Relaxed structures: P63mc ZnO(11-20) on I41/amd TiO2(101)

2 cells of ZnO(11-20) on 3 of TiO2(101), with [1-101] along [1-3-1]; the film is strained by +1.4% and −1.6% in the plane and +0.0% along its normal. The learned potential PET-MAD placed the film on the substrate, for up to three pairs of terminations. DFT then relaxed up to 6 Å on each side of the interface, with the rest of the substrate held and the rest of the film rigid, and the same atoms of each slab alone.

The interface (128 O, 36 Ti and 56 Zn atoms), relaxed in r2SCAN+rVV10:
220
Lattice="-5.678 -5.1208 0 5.678 -5.1208 0 0 0 56" pbc="T T F"
O -0.004 -9.292 6.812
O -1.897 -4.171 6.812
O 1.888 -4.171 6.812
O -1.895 -7.179 7.445
O 1.89 -7.179 7.445
O -0.002 -2.058 7.445
Ti -0.004 -7.681 7.667
Ti -1.896 -2.56 7.667
Ti 1.889 -2.56 7.667
O -3.788 -5.726 8.216
O -0.003 -5.726 8.216
O 3.782 -5.726 8.216
Ti -1.901 -5.349 8.234
Ti 1.884 -5.349 8.234
Ti -0.009 -0.228 8.234
O -0.002 -8.616 9.175
O -1.895 -3.495 9.175
O 1.891 -3.495 9.175
O -1.894 -5.74 10.273
O 1.891 -5.74 10.273
O -0.001 -0.619 10.273
Ti 0.004 -9.104 11.07
Ti -1.888 -3.983 11.07
Ti 1.897 -3.983 11.07
O -3.785 -3.581 11.196
O 0 -3.581 11.196
O 3.785 -3.581 11.196
O 0 -7.223 11.752
O -1.893 -2.102 11.752
O 1.893 -2.102 11.752
Ti -1.893 -6.856 11.898
Ti 1.893 -6.856 11.898
Ti 0 -1.735 11.898
O 0 -10.133 12.631
O -1.893 -5.012 12.631
O 1.893 -5.012 12.631
O -1.893 -7.189 13.802
O 1.893 -7.189 13.802
O 0 -2.068 13.802
Ti -1.893 -5.345 14.536
Ti 1.893 -5.345 14.536
Ti 0 -0.224 14.536
O -3.785 -4.978 14.682
O 0 -4.978 14.682
O 3.785 -4.978 14.682
O 0 -8.622 15.269
O -1.893 -3.501 15.269
O 1.893 -3.501 15.269
Ti -1.893 -8.255 15.415
Ti 1.893 -8.255 15.415
Ti 0 -3.134 15.415
O -1.893 -6.411 16.148
O 1.893 -6.411 16.148
O 0 -1.291 16.148
O -3.785 -3.467 17.32
O 0 -3.467 17.32
O 3.785 -3.467 17.32
Ti -1.893 -6.744 18.053
Ti 1.893 -6.744 18.053
Ti 0 -1.623 18.053
O -3.785 -6.377 18.199
O 0 -6.377 18.199
O 3.785 -6.377 18.199
O 0 -10.021 18.786
O -1.893 -4.9 18.786
O 1.893 -4.9 18.786
Ti -3.785 -4.533 18.932
Ti 0 -4.533 18.932
Ti 3.785 -4.533 18.932
O -1.893 -7.81 19.666
O 1.893 -7.81 19.666
O 0 -2.69 19.666
O -3.785 -4.866 20.837
O 0 -4.866 20.837
O 3.785 -4.866 20.837
Ti -1.893 -8.143 21.57
Ti 1.893 -8.143 21.57
Ti 0 -3.022 21.57
O 0.006 -7.809 21.746
O -1.881 -2.629 21.703
O 1.885 -2.642 21.699
O -1.887 -6.311 22.281
O 1.892 -6.308 22.31
Ti 0.005 -5.908 22.347
O -0.006 -1.173 22.325
Ti -3.784 -5.953 22.491
Ti 3.79 -5.934 22.496
O -3.626 -4.095 23.166
O 0.019 -4.115 23.176
O 3.69 -4.09 23.182
O -0.043 -6.257 24.241
O -3.825 -6.276 24.37
O 3.784 -6.253 24.446
Ti 0.006 -4.526 25.14
Ti -3.696 -4.371 25.056
Ti 3.782 -4.441 25.091
O 0.02 -9.297 25.162
O -1.665 -3.79 25.346
O 1.722 -3.884 25.372
Ti 0 -7.362 25.643
O -1.858 -7.746 25.804
O 1.861 -7.713 25.752
Ti 2.013 -2.043 26.158
Ti -1.891 -2.004 26.293
O -0.009 -5.851 26.642
O -3.276 -5.351 26.563
O -0.012 -2.142 26.565
O 3.594 -5.288 26.759
O 2.918 -7.465 28.039
O 2.392 -2.304 28.038
Zn 2.8 -4.238 28.249
Zn 0.957 -6.612 28.349
Zn -3.198 -4.272 28.251
O -5.044 -4.671 28.398
Zn 0.516 -1.44 28.399
O 1.117 -4.823 28.791
O -0.271 -7.275 29.732
Zn -2.182 -6.787 29.681
Zn 3.54 -6.728 29.845
O -2.143 -4.821 29.788
O 3.649 -4.778 29.933
Zn -0.274 -4.211 29.876
O -0.305 -2.246 29.917
Zn -0.22 -9.225 29.981
O -3.111 -7.34 31.343
O 2.504 -7.353 31.379
Zn 0.624 -6.715 31.443
Zn -3.104 -4.215 31.421
Zn 2.487 -4.21 31.403
O -4.962 -4.794 31.548
Zn 0.687 -1.638 31.501
O 0.631 -4.771 31.573
O -0.329 -7.35 33.039
Zn -2.212 -6.78 33.025
Zn 3.442 -6.747 33.033
O 3.459 -4.777 33.048
Zn -0.345 -9.324 33.08
O -2.211 -4.801 33.061
Zn -0.361 -4.175 33.111
O -0.352 -2.203 33.065
O -3.167 -7.346 34.667
O 2.511 -7.346 34.667
Zn 0.63 -6.765 34.667
O -5.045 -4.785 34.668
O 0.633 -4.785 34.668
Zn -3.167 -4.205 34.668
Zn 2.511 -4.205 34.668
Zn 0.63 -1.644 34.667
Zn -0.328 -9.325 36.285
O -0.328 -7.346 36.283
Zn -2.209 -6.765 36.283
Zn 3.469 -6.765 36.283
O -2.206 -4.785 36.284
O 3.472 -4.785 36.284
Zn -0.328 -4.205 36.285
O -0.328 -2.225 36.283
O -3.167 -7.346 37.9
O 2.511 -7.346 37.9
Zn 0.63 -6.765 37.9
O -5.045 -4.785 37.901
O 0.633 -4.785 37.901
Zn -3.167 -4.205 37.901
Zn 2.511 -4.205 37.901
Zn 0.63 -1.644 37.9
Zn -0.328 -9.325 39.518
O -0.328 -7.346 39.516
Zn -2.209 -6.765 39.516
Zn 3.469 -6.765 39.516
O -2.206 -4.785 39.517
O 3.472 -4.785 39.517
Zn -0.328 -4.205 39.518
O -0.328 -2.225 39.516
O -3.167 -7.346 41.133
O 2.511 -7.346 41.133
Zn 0.63 -6.765 41.133
O -5.045 -4.785 41.134
O 0.633 -4.785 41.134
Zn -3.167 -4.205 41.134
Zn 2.511 -4.205 41.134
Zn 0.63 -1.644 41.133
O -0.328 -7.346 42.749
Zn -2.209 -6.765 42.749
Zn 3.469 -6.765 42.749
O -0.328 -2.225 42.749
Zn -0.328 -9.325 42.751
O -2.206 -4.785 42.75
O 3.472 -4.785 42.75
Zn -0.328 -4.205 42.751
O -3.167 -7.346 44.365
O 2.511 -7.346 44.365
Zn 0.63 -6.765 44.366
O -5.045 -4.785 44.367
O 0.633 -4.785 44.367
Zn -3.167 -4.205 44.367
Zn 2.511 -4.205 44.367
Zn 0.63 -1.644 44.366
Zn -0.343 -9.314 45.955
O -0.314 -7.338 45.987
Zn -2.191 -6.753 45.953
Zn 3.487 -6.753 45.953
O -2.22 -4.777 45.988
O 3.458 -4.777 45.988
Zn -0.343 -4.194 45.955
O -0.314 -2.218 45.987
O -3.146 -7.351 47.582
O 2.532 -7.351 47.582
Zn 0.669 -6.76 47.639
O -5.066 -4.79 47.584
O 0.612 -4.79 47.584
Zn -3.203 -4.2 47.639
Zn 2.475 -4.2 47.639
Zn 0.669 -1.639 47.639
Zn -0.545 -9.191 48.96
Zn -1.987 -6.631 48.953
Zn 3.691 -6.631 48.953
Zn -0.545 -4.07 48.96
O -0.287 -7.363 49.206
O -2.247 -4.803 49.206
O 3.431 -4.804 49.206
O -0.287 -2.243 49.206

The strained slab of P63mc ZnO(11-20) alone (56 O and 56 Zn atoms), relaxed in r2SCAN+rVV10:
112
Lattice="-5.678 -5.1208 0 5.678 -5.1208 0 0 0 34.56" pbc="T T F"
O -3.134 -7.37 6.786
O 2.544 -7.37 6.786
O -5.093 -4.808 6.786
O 0.585 -4.808 6.785
Zn 0.843 -6.636 7.037
Zn -3.39 -4.078 7.036
Zn 2.288 -4.078 7.035
Zn 0.843 -1.516 7.037
Zn -0.368 -9.328 8.355
O -0.316 -7.357 8.411
Zn -2.18 -6.767 8.354
Zn 3.498 -6.767 8.353
O -2.232 -4.796 8.411
O 3.446 -4.797 8.411
Zn -0.368 -4.207 8.354
O -0.316 -2.236 8.411
O -3.162 -7.347 10.003
O 2.517 -7.347 10.003
Zn 0.639 -6.763 10.041
O -5.064 -4.787 10.003
O 0.614 -4.786 10.003
Zn -3.186 -4.204 10.042
Zn 2.492 -4.204 10.042
Zn 0.639 -1.643 10.041
Zn -0.334 -9.333 11.621
O -0.338 -7.356 11.631
Zn -2.214 -6.772 11.62
Zn 3.464 -6.772 11.62
O -2.21 -4.795 11.632
O 3.468 -4.795 11.632
Zn -0.334 -4.213 11.621
O -0.338 -2.235 11.631
O -3.173 -7.353 13.235
O 2.505 -7.353 13.235
Zn 0.623 -6.771 13.236
O -5.051 -4.792 13.237
O 0.626 -4.792 13.237
Zn -3.174 -4.211 13.237
Zn 2.504 -4.211 13.237
Zn 0.623 -1.65 13.236
Zn -0.335 -9.332 14.853
O -0.334 -7.353 14.852
Zn -2.216 -6.771 14.852
Zn 3.462 -6.771 14.852
O -2.212 -4.792 14.853
O 3.465 -4.792 14.853
Zn -0.335 -4.211 14.853
O -0.334 -2.232 14.852
O -3.173 -7.353 16.468
O 2.505 -7.353 16.468
Zn 0.623 -6.771 16.468
O -5.051 -4.792 16.47
O 0.626 -4.792 16.47
Zn -3.174 -4.211 16.47
Zn 2.504 -4.211 16.47
Zn 0.623 -1.65 16.468
Zn -0.335 -9.332 18.086
O -0.334 -7.353 18.085
Zn -2.216 -6.771 18.085
Zn 3.462 -6.771 18.085
O -2.212 -4.792 18.086
O 3.465 -4.792 18.086
Zn -0.335 -4.211 18.086
O -0.334 -2.232 18.085
O -3.173 -7.353 19.701
O 2.505 -7.353 19.701
Zn 0.623 -6.771 19.701
O -5.051 -4.792 19.702
O 0.626 -4.792 19.702
Zn -3.174 -4.211 19.703
Zn 2.504 -4.211 19.703
Zn 0.623 -1.65 19.701
Zn -0.335 -9.332 21.319
O -0.334 -7.353 21.318
Zn -2.216 -6.771 21.318
Zn 3.462 -6.771 21.318
O -2.212 -4.792 21.319
O 3.465 -4.792 21.319
Zn -0.335 -4.211 21.319
O -0.334 -2.232 21.318
O -3.173 -7.353 22.934
O 2.505 -7.353 22.934
Zn 0.623 -6.771 22.934
O -5.051 -4.792 22.935
O 0.626 -4.792 22.935
Zn -3.174 -4.211 22.936
Zn 2.504 -4.211 22.936
Zn 0.623 -1.65 22.934
Zn -0.349 -9.321 24.524
Zn -2.198 -6.759 24.522
Zn 3.48 -6.759 24.522
Zn -0.349 -4.2 24.524
O -0.321 -7.345 24.556
O -2.227 -4.783 24.556
O 3.451 -4.783 24.556
O -0.321 -2.224 24.556
O -3.153 -7.358 26.15
O 2.525 -7.358 26.15
Zn 0.662 -6.767 26.207
O -5.073 -4.796 26.153
O 0.605 -4.796 26.153
Zn -3.21 -4.207 26.208
Zn 2.468 -4.207 26.208
Zn 0.662 -1.646 26.207
Zn -0.552 -9.197 27.529
Zn -1.994 -6.637 27.522
Zn 3.684 -6.637 27.522
Zn -0.552 -4.076 27.529
O -0.293 -7.37 27.775
O -2.253 -4.81 27.775
O 3.424 -4.81 27.775
O -0.293 -2.249 27.775
